Relaxed structures from a DFT study of Ge on Se's site in free-standing monolayer 2H-WSe2

They can include metastable forms and reference structures, such as a clean host or a free molecule. Learned potentials proposed many of the starting structures, and made any amorphous part.

A slab (GeSe71W36, charge +2), relaxed in r2SCAN+rVV10:
108
Lattice="19.7951 0 0 -9.8975 17.143 0 0 0 19" pbc="T T F"
Se 3.35 1.887 7.807
Se 6.613 1.905 7.833
Se 9.898 1.905 7.826
Se 13.179 1.903 7.83
Se 16.441 1.89 7.798
Se -1.658 4.8 7.818
Se 1.657 4.805 7.817
Se 4.963 4.771 7.838
Se 8.256 4.763 7.83
Se 11.538 4.765 7.829
Se 14.835 4.771 7.836
Se -3.31 7.634 7.833
Se 0.001 7.635 7.838
Se 3.31 7.632 7.833
Se 6.6 7.625 7.831
Se 9.9 7.625 7.826
Se 13.196 7.624 7.83
Se -4.945 10.482 7.828
Se -1.647 10.478 7.833
Se 1.646 10.48 7.832
Se 4.948 10.481 7.828
Se 8.25 10.47 7.831
Se 11.547 10.473 7.832
Se -6.586 13.315 7.832
Se -3.298 13.331 7.833
Se 0.001 13.337 7.829
Se 3.296 13.329 7.829
Se 6.586 13.315 7.829
Se 9.899 13.325 7.844
Se 8.216 16.148 7.804
Se -8.22 16.154 7.814
Se -4.942 16.187 7.846
Se -1.644 16.186 7.831
Se 1.641 16.187 7.827
Se 4.945 16.188 7.845
Se 0.003 1.908 8.024
W 3.3 0.001 9.509
W 6.615 -0.001 9.503
W 9.897 0.005 9.499
W 16.508 0.008 9.503
W 1.84 2.949 9.507
W 4.966 2.857 9.501
W 8.258 2.855 9.5
W 11.538 2.858 9.498
W 14.826 2.856 9.496
W 17.955 2.934 9.501
W -3.301 5.735 9.501
W 0.001 5.736 9.509
W 3.303 5.731 9.502
W 6.613 5.721 9.499
W 9.896 5.727 9.497
W 13.184 5.718 9.498
W -4.955 8.589 9.501
W -1.657 8.576 9.502
W 1.658 8.578 9.502
W 4.953 8.587 9.501
W 8.251 8.566 9.499
W 11.548 8.569 9.499
W -6.592 11.416 9.503
W -3.296 11.427 9.501
W -0.001 11.438 9.5
W 3.298 11.426 9.5
W 6.597 11.418 9.501
W 9.896 11.42 9.5
W -8.221 14.271 9.504
W -4.947 14.276 9.504
W -1.648 14.281 9.501
W 1.65 14.284 9.499
W 4.943 14.272 9.5
W 8.224 14.268 9.5
W 9.886 16.947 9.497
W 3.279 17.14 9.498
Ge 0.006 1.918 10.766
Se 3.352 1.892 11.202
Se 6.615 1.905 11.17
Se 9.9 1.906 11.171
Se 13.179 1.903 11.165
Se 16.441 1.893 11.199
Se -1.665 4.799 11.185
Se 1.664 4.806 11.193
Se 4.968 4.774 11.165
Se 8.258 4.763 11.167
Se 11.538 4.765 11.166
Se 14.83 4.772 11.161
Se -3.312 7.634 11.171
Se 0.001 7.642 11.171
Se 3.311 7.633 11.171
Se 6.601 7.625 11.168
Se 9.9 7.624 11.171
Se 13.195 7.622 11.167
Se -4.944 10.481 11.175
Se -1.647 10.48 11.169
Se 1.647 10.482 11.169
Se 4.947 10.481 11.173
Se 8.249 10.468 11.169
Se 11.546 10.471 11.169
Se -6.586 13.313 11.176
Se -3.295 13.331 11.171
Se 0.003 13.338 11.17
Se 3.295 13.329 11.169
Se 6.585 13.315 11.172
Se 9.897 13.321 11.162
Se -8.226 16.155 11.189
Se -4.936 16.186 11.166
Se -1.642 16.185 11.17
Se 1.642 16.187 11.17
Se 4.942 16.187 11.156
Se 8.219 16.151 11.193

A slab (GeSe71W36, charge +2), relaxed in r2SCAN+rVV10:
108
Lattice="19.7951 0 0 -9.8975 17.143 0 0 0 19" pbc="T T F"
Se 0 1.91 7.514
Se 3.299 1.935 7.69
Se 6.606 1.912 7.739
Se 13.189 1.912 7.739
Se 16.496 1.935 7.69
Se -1.671 4.754 7.691
Se 1.671 4.753 7.692
Se 4.96 4.773 7.743
Se 14.835 4.774 7.743
Se -3.305 7.629 7.74
Se 0 7.627 7.737
Se 3.305 7.629 7.739
Se -1.651 10.482 7.743
Se 1.652 10.482 7.743
Se -6.596 13.33 7.739
Se -3.298 13.335 7.742
Se 3.299 13.335 7.742
Se 6.597 13.33 7.739
Se 9.898 13.324 7.742
Se -8.269 16.183 7.689
Se -4.945 16.193 7.735
Se -1.647 16.196 7.742
Se 1.648 16.196 7.742
Se 4.946 16.193 7.735
Se 8.27 16.183 7.689
Se 9.898 1.913 7.757
Se 8.252 4.769 7.753
Se 11.544 4.769 7.754
Se 6.603 7.626 7.753
Se 9.898 7.624 7.764
Se 13.193 7.626 7.754
Se -4.951 10.479 7.758
Se 4.952 10.479 7.757
Se 8.249 10.476 7.753
Se 11.547 10.476 7.753
Se 0 13.338 7.754
W 0 0.14 9.291
W -1.532 2.794 9.292
W 1.532 2.792 9.293
W 3.255 0.031 9.354
W 6.6 0.01 9.405
W 9.898 0.001 9.415
W 13.196 0.01 9.405
W 16.541 0.031 9.354
W 4.937 2.858 9.394
W 8.241 2.865 9.42
W 11.555 2.865 9.42
W 14.858 2.858 9.394
W -3.29 5.71 9.395
W 0 5.667 9.356
W 3.29 5.71 9.395
W 6.602 5.721 9.418
W 9.898 5.716 9.427
W 13.193 5.721 9.419
W -4.948 8.568 9.421
W -1.655 8.574 9.407
W 1.655 8.574 9.406
W 4.949 8.568 9.42
W 8.246 8.578 9.427
W 11.55 8.578 9.428
W -6.605 11.438 9.42
W -3.296 11.435 9.416
W 0 11.424 9.414
W 3.296 11.435 9.416
W 6.606 11.438 9.42
W 9.898 11.429 9.418
W -8.25 14.303 9.393
W -4.953 14.287 9.405
W -1.657 14.295 9.413
W 1.658 14.295 9.413
W 4.954 14.287 9.405
W 8.251 14.303 9.393
Se 3.217 1.911 11.014
Se 16.579 1.912 11.014
Se -1.61 4.693 11.015
Se 1.611 4.692 11.015
Se 0.001 7.579 11.045
Se -4.987 16.217 11.043
Se 4.988 16.217 11.043
Se -8.292 16.266 11.013
Se 8.292 16.266 11.013
Se 6.579 1.907 11.076
Se 9.898 1.908 11.082
Se 13.217 1.907 11.076
Se 4.936 4.758 11.068
Se 8.244 4.764 11.092
Se 11.552 4.764 11.092
Se 14.86 4.758 11.068
Se -3.287 7.608 11.078
Se 3.288 7.607 11.077
Se 6.594 7.621 11.092
Se 9.898 7.624 11.093
Se 13.201 7.621 11.093
Se -4.948 10.482 11.083
Se -1.647 10.473 11.082
Se 1.648 10.473 11.082
Se 4.948 10.481 11.082
Se 8.249 10.486 11.092
Se 11.547 10.486 11.092
Se -3.305 13.344 11.081
Se 0 13.338 11.074
Se 3.305 13.344 11.081
Se -6.606 13.357 11.076
Se 6.607 13.357 11.076
Se 9.898 13.354 11.067
Se -1.657 16.197 11.081
Se 1.658 16.197 11.081
Ge -0.001 1.91 11.486

A slab (GeSe71W36, charge +2, net moment 2 μB), relaxed in r2SCAN+rVV10:
108
Lattice="19.7951 0 0 -9.8975 17.143 0 0 0 19" pbc="T T F"
Se 3.348 1.893 7.809
Se 6.617 1.905 7.831
Se 9.898 1.902 7.826
Se 13.179 1.904 7.83
Se 16.449 1.892 7.807
Se -1.662 4.809 7.807
Se 1.664 4.81 7.807
Se 4.96 4.768 7.839
Se 8.254 4.763 7.83
Se 11.542 4.763 7.829
Se 14.836 4.768 7.838
Se -3.308 7.635 7.83
Se 0.001 7.628 7.842
Se 3.309 7.635 7.831
Se 6.603 7.623 7.83
Se 9.898 7.619 7.824
Se 13.194 7.623 7.829
Se -4.946 10.478 7.825
Se -1.649 10.481 7.83
Se 1.65 10.481 7.83
Se 4.947 10.478 7.826
Se 8.246 10.47 7.83
Se 11.549 10.471 7.829
Se -6.589 13.317 7.831
Se -3.295 13.331 7.831
Se 0 13.333 7.828
Se 3.295 13.331 7.83
Se 6.59 13.317 7.83
Se 9.898 13.321 7.838
Se -8.213 16.155 7.808
Se -4.94 16.186 7.842
Se -1.645 16.188 7.831
Se 1.646 16.187 7.83
Se 4.941 16.186 7.841
Se 8.214 16.155 7.807
Se 0.001 1.904 8.023
W 3.301 -0.002 9.506
W 6.611 0.002 9.501
W 9.898 0.002 9.499
W 13.184 0.002 9.5
W 4.971 2.849 9.5
W 14.826 2.848 9.499
W 8.261 2.856 9.5
W 11.535 2.856 9.499
W 1.829 2.962 9.5
W 17.968 2.96 9.499
W -3.301 5.736 9.498
W 0.001 5.715 9.506
W 3.303 5.736 9.5
W 6.61 5.721 9.499
W 9.898 5.721 9.497
W 13.186 5.72 9.497
W -4.954 8.583 9.499
W -1.658 8.582 9.5
W 1.659 8.582 9.501
W 4.955 8.583 9.5
W 8.254 8.568 9.498
W 11.542 8.568 9.497
W -6.591 11.417 9.499
W -3.3 11.428 9.499
W 0 11.434 9.499
W 3.301 11.428 9.499
W 6.592 11.417 9.5
W 9.898 11.416 9.498
W -8.23 14.272 9.499
W -4.944 14.274 9.501
W -1.645 14.283 9.499
W 1.645 14.283 9.499
W 4.944 14.274 9.5
W 8.231 14.271 9.499
W 9.897 16.936 9.5
W 6.597 17.141 9.505
Ge 0.001 1.904 10.758
Se 3.346 1.898 11.192
Se 6.618 1.905 11.171
Se 9.898 1.902 11.173
Se 13.178 1.905 11.17
Se 16.45 1.897 11.192
Se -1.666 4.806 11.193
Se 1.667 4.807 11.193
Se 4.965 4.771 11.161
Se 8.256 4.764 11.167
Se 11.541 4.764 11.166
Se 14.832 4.77 11.16
Se -3.309 7.635 11.169
Se 0 7.633 11.162
Se 3.31 7.636 11.17
Se 6.604 7.624 11.167
Se 9.898 7.619 11.17
Se 13.192 7.623 11.166
Se -4.946 10.477 11.172
Se -1.649 10.482 11.169
Se 1.649 10.482 11.169
Se 4.947 10.478 11.173
Se 8.247 10.469 11.167
Se 11.549 10.469 11.166
Se -6.589 13.316 11.17
Se -3.293 13.33 11.169
Se 0 13.333 11.17
Se 3.294 13.33 11.168
Se 6.589 13.316 11.17
Se 9.898 13.315 11.161
Se -8.218 16.153 11.193
Se -4.936 16.183 11.164
Se -1.644 16.187 11.169
Se 1.645 16.187 11.168
Se 4.936 16.183 11.162
Se 8.218 16.153 11.193

A slab (GeSe71W36), relaxed in r2SCAN+rVV10:
108
Lattice="19.7951 0 0 -9.8975 17.143 0 0 0 19" pbc="T T F"
Se 3.347 1.893 7.813
Se 6.618 1.902 7.83
Se 9.898 1.903 7.836
Se 13.178 1.902 7.829
Se 16.45 1.894 7.812
Se -1.662 4.808 7.812
Se 1.664 4.808 7.812
Se 4.955 4.765 7.844
Se 8.252 4.763 7.832
Se 11.544 4.763 7.832
Se 14.841 4.766 7.844
Se -3.306 7.638 7.829
Se 0.001 7.627 7.846
Se 3.307 7.638 7.829
Se 6.602 7.621 7.832
Se 9.898 7.619 7.835
Se 13.195 7.622 7.832
Se -4.946 10.478 7.836
Se -1.648 10.482 7.833
Se 1.65 10.481 7.833
Se 4.948 10.478 7.836
Se 8.248 10.473 7.832
Se 11.548 10.473 7.833
Se -6.586 13.318 7.83
Se -3.294 13.332 7.834
Se 0.001 13.334 7.837
Se 3.295 13.332 7.833
Se 6.587 13.318 7.83
Se 9.898 13.327 7.845
Se -8.214 16.156 7.814
Se -4.942 16.187 7.848
Se -1.645 16.188 7.834
Se 1.646 16.188 7.833
Se 4.943 16.187 7.847
Se 8.216 16.155 7.813
Se 0.001 1.905 8.01
W 3.299 0 9.506
W 6.614 0.003 9.502
W 13.182 0.003 9.501
W 16.497 0 9.505
W 4.977 2.841 9.499
W 14.82 2.841 9.498
W 8.254 2.859 9.501
W 11.543 2.859 9.5
W 1.812 2.951 9.5
W 17.985 2.951 9.499
W -3.298 5.746 9.498
W 0.001 5.714 9.504
W 3.3 5.746 9.498
W 6.609 5.72 9.499
W 9.898 5.713 9.499
W 13.187 5.72 9.499
W -4.952 8.575 9.5
W -1.659 8.583 9.501
W 1.66 8.583 9.501
W 4.953 8.575 9.5
W 8.248 8.572 9.499
W 11.549 8.572 9.499
W -6.596 11.423 9.501
W -3.295 11.431 9.501
W 0.001 11.429 9.501
W 3.296 11.431 9.501
W 6.598 11.423 9.501
W 9.898 11.417 9.5
W -8.22 14.27 9.5
W -4.943 14.271 9.502
W -1.649 14.286 9.501
W 1.65 14.286 9.501
W 4.944 14.271 9.502
W 8.221 14.27 9.499
W 9.898 16.956 9.5
W 0.001 17.139 9.501
Ge 0.001 1.905 10.774
Se 3.345 1.899 11.188
Se 6.618 1.903 11.173
Se 9.898 1.903 11.166
Se 13.178 1.903 11.172
Se 16.452 1.899 11.187
Se -1.666 4.804 11.186
Se 1.668 4.804 11.187
Se 4.959 4.768 11.155
Se 8.252 4.764 11.167
Se 11.544 4.764 11.166
Se 14.838 4.768 11.154
Se -3.306 7.637 11.172
Se 0.001 7.631 11.158
Se 3.308 7.637 11.172
Se 6.603 7.622 11.166
Se 9.898 7.619 11.163
Se 13.194 7.621 11.166
Se -4.946 10.477 11.166
Se -1.648 10.482 11.169
Se 1.65 10.482 11.169
Se 4.948 10.477 11.165
Se 8.248 10.472 11.167
Se 11.548 10.472 11.167
Se -6.586 13.318 11.173
Se -3.293 13.331 11.17
Se 0.001 13.333 11.165
Se 3.295 13.332 11.169
Se 6.587 13.318 11.173
Se 9.898 13.323 11.156
Se -8.22 16.155 11.188
Se -4.938 16.185 11.159
Se -1.644 16.187 11.17
Se 1.646 16.187 11.169
Se 4.939 16.185 11.158
Se 8.221 16.155 11.187

A slab (GeSe71W36, net moment 2 μB), relaxed in r2SCAN+rVV10:
108
Lattice="19.7951 0 0 -9.8975 17.143 0 0 0 19" pbc="T T F"
Se 0.001 1.904 7.621
Se 3.3 1.911 7.703
Se 6.6 1.905 7.739
Se 9.898 1.906 7.749
Se 13.196 1.905 7.738
Se 16.496 1.911 7.702
Se -1.655 4.758 7.702
Se 1.656 4.758 7.703
Se 4.952 4.763 7.738
Se 8.249 4.762 7.749
Se 11.546 4.762 7.748
Se 14.844 4.763 7.737
Se -3.3 7.619 7.739
Se 0.001 7.619 7.734
Se 3.301 7.619 7.739
Se 6.599 7.619 7.749
Se 13.196 7.619 7.748
Se -4.949 10.475 7.749
Se -1.65 10.476 7.743
Se 1.651 10.476 7.743
Se 4.95 10.475 7.749
Se 8.248 10.475 7.748
Se 11.548 10.475 7.748
Se -6.598 13.331 7.739
Se -3.299 13.332 7.743
Se 0 13.333 7.746
Se 3.299 13.332 7.743
Se 6.599 13.331 7.738
Se 9.898 13.329 7.737
Se -8.253 16.186 7.702
Se -4.948 16.19 7.735
Se -1.649 16.19 7.744
Se 1.649 16.19 7.743
Se 4.948 16.19 7.734
Se 8.254 16.186 7.702
Se 9.898 7.619 7.752
W 0 0.069 9.332
W -1.588 2.821 9.333
W 1.589 2.822 9.333
W 3.276 0.012 9.375
W 6.595 0.002 9.404
W 9.898 -0.001 9.41
W 13.201 0.002 9.402
W 16.519 0.013 9.374
W 4.936 2.854 9.394
W 8.244 2.856 9.412
W 11.552 2.856 9.411
W 14.859 2.854 9.392
W -3.29 5.704 9.393
W 0 5.688 9.375
W 3.291 5.704 9.393
W 6.597 5.713 9.41
W 9.898 5.712 9.416
W 13.199 5.713 9.41
W -4.946 8.567 9.411
W -1.649 8.567 9.403
W 1.65 8.567 9.403
W 4.946 8.567 9.412
W 8.247 8.572 9.416
W 11.549 8.572 9.415
W -6.6 11.432 9.412
W -3.298 11.428 9.41
W 0 11.426 9.409
W 3.299 11.428 9.41
W 6.6 11.432 9.411
W 9.898 11.43 9.41
W -8.252 14.297 9.393
W -4.952 14.287 9.403
W -1.651 14.286 9.409
W 1.652 14.287 9.409
W 4.953 14.287 9.402
W 8.252 14.297 9.393
Se 3.239 1.907 11.036
Se 16.556 1.907 11.035
Se -1.622 4.708 11.035
Se 1.622 4.708 11.035
Se -8.281 16.241 11.035
Se 8.281 16.241 11.035
Se 6.58 1.904 11.069
Se 9.898 1.904 11.075
Se 13.215 1.904 11.068
Se 4.935 4.753 11.064
Se 8.244 4.759 11.078
Se 11.552 4.759 11.077
Se 14.861 4.753 11.063
Se -3.289 7.603 11.068
Se 0 7.591 11.054
Se 3.29 7.603 11.069
Se 6.595 7.616 11.078
Se 9.898 7.619 11.08
Se 13.201 7.616 11.077
Se -4.948 10.476 11.075
Se -1.648 10.469 11.073
Se 1.649 10.469 11.073
Se 4.949 10.476 11.075
Se 8.248 10.481 11.078
Se 11.547 10.481 11.078
Se -6.607 13.349 11.069
Se -3.304 13.337 11.073
Se 0.001 13.333 11.073
Se 3.305 13.337 11.072
Se 6.608 13.349 11.068
Se 9.898 13.349 11.063
Se -4.972 16.204 11.054
Se -1.655 16.192 11.073
Se 1.656 16.192 11.072
Se 4.973 16.204 11.053
Ge 0 1.904 11.379

A slab (GeSe71W36), relaxed in r2SCAN+rVV10:
108
Lattice="19.7951 0 0 -9.8975 17.143 0 0 0 19" pbc="T T F"
Se -0.004 1.876 7.622
Se -1.669 4.779 7.688
Se 1.667 4.774 7.694
Se -3.306 7.631 7.744
Se 0.001 7.645 7.731
Se 3.307 7.629 7.747
Se -1.65 10.494 7.749
Se 9.898 13.307 7.741
Se -8.24 16.162 7.713
Se 8.247 16.167 7.721
Se 3.255 1.911 7.752
Se 6.583 1.908 7.78
Se 9.897 1.909 7.793
Se 13.212 1.908 7.78
Se 16.538 1.913 7.752
Se 4.945 4.752 7.77
Se 8.244 4.752 7.787
Se 11.548 4.753 7.786
Se 14.847 4.754 7.766
Se 6.598 7.608 7.771
Se 9.896 7.603 7.778
Se 13.195 7.609 7.768
Se -4.948 10.475 7.759
Se 1.653 10.494 7.751
Se 4.95 10.474 7.763
Se 8.245 10.459 7.763
Se 11.549 10.459 7.761
Se -6.591 13.322 7.751
Se -3.296 13.341 7.761
Se 0.002 13.35 7.768
Se 3.3 13.343 7.765
Se 6.594 13.324 7.755
Se -4.948 16.194 7.759
Se -1.65 16.202 7.78
Se 1.654 16.203 7.781
Se 4.954 16.197 7.764
W -1.498 2.912 9.336
W 1.489 2.896 9.335
W 0.014 0.022 9.364
W 6.584 0.003 9.439
W 9.899 0.002 9.45
W 13.213 0.005 9.441
W 4.911 2.851 9.429
W 14.881 2.855 9.428
W -3.278 5.719 9.404
W -0.003 5.7 9.365
W 3.275 5.716 9.407
W 6.587 5.709 9.441
W 13.206 5.711 9.438
W -4.946 8.569 9.424
W -1.653 8.582 9.404
W 1.653 8.582 9.406
W 4.946 8.568 9.428
W 8.245 8.562 9.437
W 11.55 8.562 9.436
W -3.298 11.433 9.422
W 0.001 11.435 9.421
W 3.3 11.434 9.425
W 6.6 11.424 9.426
W 9.898 11.414 9.421
W 13.197 11.423 9.423
W -4.952 14.287 9.422
W -1.652 14.291 9.435
W 1.655 14.292 9.437
W 4.956 14.289 9.425
W 8.259 14.274 9.403
W 11.54 14.273 9.4
W -6.642 17.114 9.399
W 6.644 17.122 9.403
W 8.233 2.852 9.454
W 11.561 2.853 9.453
W 9.897 5.705 9.45
Se 3.157 1.907 11.03
Se 16.635 1.918 11.031
Se -0.001 7.606 11.049
Se 6.557 1.903 11.108
Se 9.898 1.905 11.116
Se 13.238 1.906 11.108
Se 1.594 4.746 11.053
Se -1.601 4.753 11.056
Se 4.912 4.755 11.089
Se 8.235 4.759 11.113
Se 11.559 4.76 11.112
Se 14.881 4.759 11.087
Se -3.284 7.617 11.077
Se 3.283 7.615 11.081
Se 6.588 7.616 11.102
Se 9.898 7.616 11.106
Se 13.207 7.617 11.099
Se -4.946 10.476 11.088
Se -1.647 10.476 11.082
Se 1.648 10.476 11.083
Se 4.948 10.476 11.091
Se 8.248 10.473 11.094
Se 11.549 10.473 11.093
Se -6.608 13.336 11.08
Se -3.307 13.336 11.092
Se 0.001 13.334 11.095
Se 3.309 13.337 11.095
Se 6.612 13.338 11.083
Se 9.9 13.326 11.075
Se -8.28 16.189 11.064
Se -4.982 16.197 11.083
Se -1.66 16.192 11.106
Se 1.662 16.193 11.107
Se 4.986 16.2 11.086
Se 8.293 16.196 11.062
Ge -0.004 1.789 11.378

A slab (GeSe71W36, charge +1, net moment 1 μB), relaxed in r2SCAN+rVV10:
108
Lattice="19.7951 0 0 -9.8975 17.143 0 0 0 19" pbc="T T F"
Se 3.35 1.89 7.809
Se 6.616 1.903 7.833
Se 9.898 1.904 7.831
Se 13.178 1.903 7.83
Se 16.444 1.892 7.804
Se -1.661 4.804 7.817
Se 1.661 4.806 7.817
Se 4.96 4.768 7.841
Se 8.254 4.763 7.832
Se 11.541 4.764 7.831
Se 14.837 4.769 7.84
Se -3.308 7.636 7.831
Se 0 7.631 7.841
Se 3.309 7.635 7.832
Se 6.601 7.623 7.833
Se 9.899 7.622 7.831
Se 13.195 7.623 7.832
Se -4.946 10.48 7.833
Se -1.648 10.48 7.834
Se 1.648 10.48 7.834
Se 4.948 10.479 7.832
Se 8.249 10.472 7.833
Se 11.547 10.473 7.833
Se -6.587 13.317 7.832
Se -3.296 13.332 7.834
Se 0 13.335 7.834
Se 3.295 13.33 7.832
Se 6.587 13.316 7.83
Se 9.899 13.326 7.845
Se -8.217 16.155 7.814
Se -4.942 16.186 7.847
Se -1.645 16.186 7.833
Se 1.644 16.187 7.831
Se 4.944 16.187 7.847
Se 8.215 16.152 7.808
Se 0.002 1.906 8.017
W 3.3 0.003 9.508
W 6.614 0 9.503
W 9.897 0 9.5
W 13.179 0 9.5
W 16.502 0.005 9.504
W 14.823 2.849 9.497
W 1.827 2.947 9.504
W 4.971 2.851 9.5
W 8.257 2.858 9.501
W 11.54 2.859 9.499
W 17.967 2.94 9.5
W -3.302 5.741 9.5
W 0.001 5.728 9.507
W 3.304 5.738 9.501
W 6.611 5.72 9.5
W 9.897 5.72 9.499
W 13.185 5.719 9.499
W -4.953 8.582 9.501
W -1.658 8.578 9.502
W 1.658 8.58 9.502
W 4.953 8.582 9.501
W 8.25 8.57 9.5
W 11.547 8.571 9.5
W -6.595 11.42 9.503
W -3.296 11.429 9.502
W 0 11.433 9.501
W 3.297 11.428 9.501
W 6.597 11.421 9.501
W 9.897 11.418 9.501
W -8.22 14.27 9.502
W -4.946 14.273 9.504
W -1.648 14.284 9.502
W 1.65 14.285 9.501
W 4.944 14.271 9.501
W 8.222 14.27 9.5
W 9.891 16.951 9.498
Ge 0.003 1.913 10.769
Se 3.35 1.896 11.196
Se 6.617 1.904 11.171
Se 9.899 1.904 11.169
Se 13.178 1.903 11.169
Se 16.445 1.896 11.194
Se -1.666 4.801 11.185
Se 1.666 4.805 11.189
Se 4.964 4.771 11.161
Se 8.256 4.764 11.167
Se 11.541 4.765 11.167
Se 14.833 4.77 11.159
Se -3.309 7.635 11.172
Se 0.001 7.637 11.167
Se 3.309 7.635 11.172
Se 6.602 7.623 11.167
Se 9.899 7.622 11.167
Se 13.194 7.622 11.167
Se -4.946 10.479 11.171
Se -1.648 10.481 11.169
Se 1.648 10.482 11.169
Se 4.948 10.479 11.17
Se 8.248 10.471 11.169
Se 11.547 10.471 11.169
Se -6.587 13.316 11.176
Se -3.294 13.331 11.171
Se 0.001 13.335 11.169
Se 3.295 13.33 11.17
Se 6.586 13.317 11.173
Se 9.897 13.322 11.159
Se -8.223 16.156 11.188
Se -4.937 16.185 11.163
Se -1.643 16.186 11.171
Se 1.644 16.187 11.17
Se 4.94 16.186 11.157
Se 8.219 16.154 11.19

A slab (GeSe71W36, charge +1, net moment 1 μB), relaxed in r2SCAN+rVV10:
108
Lattice="19.7951 0 0 -9.8975 17.143 0 0 0 19" pbc="T T F"
Se -0.017 1.894 7.561
Se 3.288 1.921 7.703
Se 6.599 1.908 7.747
Se 13.196 1.908 7.749
Se 16.502 1.92 7.706
Se 1.658 4.744 7.703
Se -1.675 4.769 7.677
Se 14.833 4.766 7.739
Se -3.307 7.63 7.733
Se 0.001 7.627 7.733
Se 3.303 7.618 7.747
Se -4.95 10.475 7.748
Se -1.647 10.483 7.741
Se 1.656 10.48 7.749
Se -6.593 13.32 7.732
Se -3.292 13.332 7.741
Se 6.601 13.331 7.749
Se 9.895 13.319 7.739
Se -8.254 16.164 7.677
Se -4.941 16.187 7.733
Se -1.643 16.194 7.749
Se 4.954 16.193 7.746
Se 8.265 16.188 7.706
Se 9.897 1.908 7.764
Se 4.948 4.761 7.753
Se 8.244 4.761 7.763
Se 11.54 4.761 7.759
Se 6.597 7.616 7.763
Se 9.891 7.615 7.765
Se 13.189 7.62 7.75
Se 4.952 10.473 7.764
Se 8.244 10.47 7.759
Se 11.544 10.468 7.75
Se 0.007 13.337 7.755
Se 3.305 13.335 7.755
Se 1.655 16.194 7.755
W 0.052 0.084 9.311
W 1.519 2.781 9.303
W -1.551 2.859 9.312
W 3.256 0.002 9.359
W 6.597 0.003 9.408
W 9.9 -0.001 9.423
W 13.207 0.007 9.416
W 16.533 0.021 9.375
W 4.927 2.846 9.402
W 8.238 2.857 9.427
W 11.554 2.859 9.425
W 14.863 2.862 9.398
W -3.293 5.712 9.386
W -0.019 5.676 9.359
W 3.279 5.7 9.402
W 6.592 5.71 9.426
W 9.894 5.71 9.431
W 13.193 5.717 9.416
W -1.655 8.572 9.399
W 1.652 8.568 9.408
W 4.944 8.562 9.427
W 8.243 8.57 9.431
W 11.546 8.57 9.423
W 14.845 8.568 9.411
W -3.296 11.43 9.41
W 0.002 11.425 9.414
W 3.3 11.43 9.423
W 6.603 11.433 9.425
W 9.899 11.424 9.416
W 13.193 11.428 9.411
W -8.246 14.291 9.386
W -4.95 14.28 9.399
W -1.651 14.289 9.414
W 1.658 14.29 9.421
W 4.96 14.291 9.416
W 8.261 14.297 9.398
Se 3.205 1.889 11.018
Se 16.585 1.925 11.022
Se -1.629 4.724 11.033
Se 1.589 4.687 11.018
Se -0.006 7.584 11.046
Se -8.27 16.227 11.032
Se -4.981 16.202 11.045
Se 8.311 16.258 11.022
Se 6.573 1.898 11.08
Se 9.898 1.904 11.089
Se 13.223 1.909 11.08
Se 4.923 4.747 11.075
Se 8.239 4.757 11.096
Se 11.552 4.761 11.092
Se 14.86 4.762 11.066
Se -3.292 7.609 11.067
Se 3.281 7.6 11.081
Se 6.591 7.613 11.096
Se 9.897 7.618 11.094
Se 13.201 7.619 11.085
Se -4.947 10.477 11.075
Se -1.649 10.47 11.075
Se 1.647 10.469 11.082
Se 4.949 10.476 11.089
Se 8.25 10.481 11.092
Se 11.55 10.479 11.085
Se -6.603 13.344 11.066
Se -3.304 13.337 11.075
Se 0 13.333 11.079
Se 3.309 13.34 11.086
Se 9.905 13.345 11.066
Se 6.616 13.354 11.08
Se -1.657 16.191 11.082
Se 1.661 16.195 11.086
Se 4.988 16.213 11.062
Ge -0.016 1.898 11.439
